Relaxed point defects in InZn3Co12N3 (R-3m)

Each is one defect in a periodic cell, named by the atoms that it adds and removes. Nearby atoms may have rearranged, and its site needn't be the most stable one. Unless it was free, the lattice is the bulk crystal's, which may come from another functional.

One interstitial H atom (Co24HIn2N6Zn6, net moment 26.1 μB), relaxed in r2SCAN with the lattice free:
39
Lattice="5.2505 -3.0314 4.2859 0 -6.0628 8.5719 5.2505 -9.0942 0" pbc="T T T"
Co 3.928 -5.374 1.083
Co 2.598 -3.07 1.083
N 5.255 -6.104 2.154
N 2.629 -1.557 2.154
Co 3.928 -6.833 3.225
Zn 2.592 -4.609 3.211
Co 1.334 -2.341 3.225
Co 9.215 -11.421 3.296
In 5.255 -9.135 3.252
Co 5.255 -4.562 3.296
N 7.88 -7.619 4.297
Co 3.964 -3.817 5.297
Co 5.255 -10.663 5.406
Zn 7.843 -10.629 5.382
Co 3.931 -8.371 5.406
Co 6.578 -8.371 5.406
Co 2.661 -6.102 5.369
Zn 5.255 -6.146 5.382
Co 1.334 -3.804 5.369
H 5.255 -9.135 6.44
N 2.629 -4.588 6.44
Co 7.848 -12.168 7.51
Zn 5.255 -12.124 7.497
Co 3.931 -9.899 7.474
Co 6.578 -9.899 7.474
Zn 2.666 -7.641 7.497
Co 5.255 -7.607 7.474
Co 3.925 -5.372 7.51
Co 6.545 -14.453 7.582
N 7.88 -10.651 8.582
N 5.255 -6.104 8.582
Co 5.255 -13.708 9.583
In 5.255 -9.135 9.627
Co 1.294 -6.849 9.583
Zn 7.917 -13.661 9.668
Co 6.581 -11.437 9.655
Co 3.925 -6.835 9.655
Co 7.911 -15.2 11.796
Co 6.581 -12.896 11.796
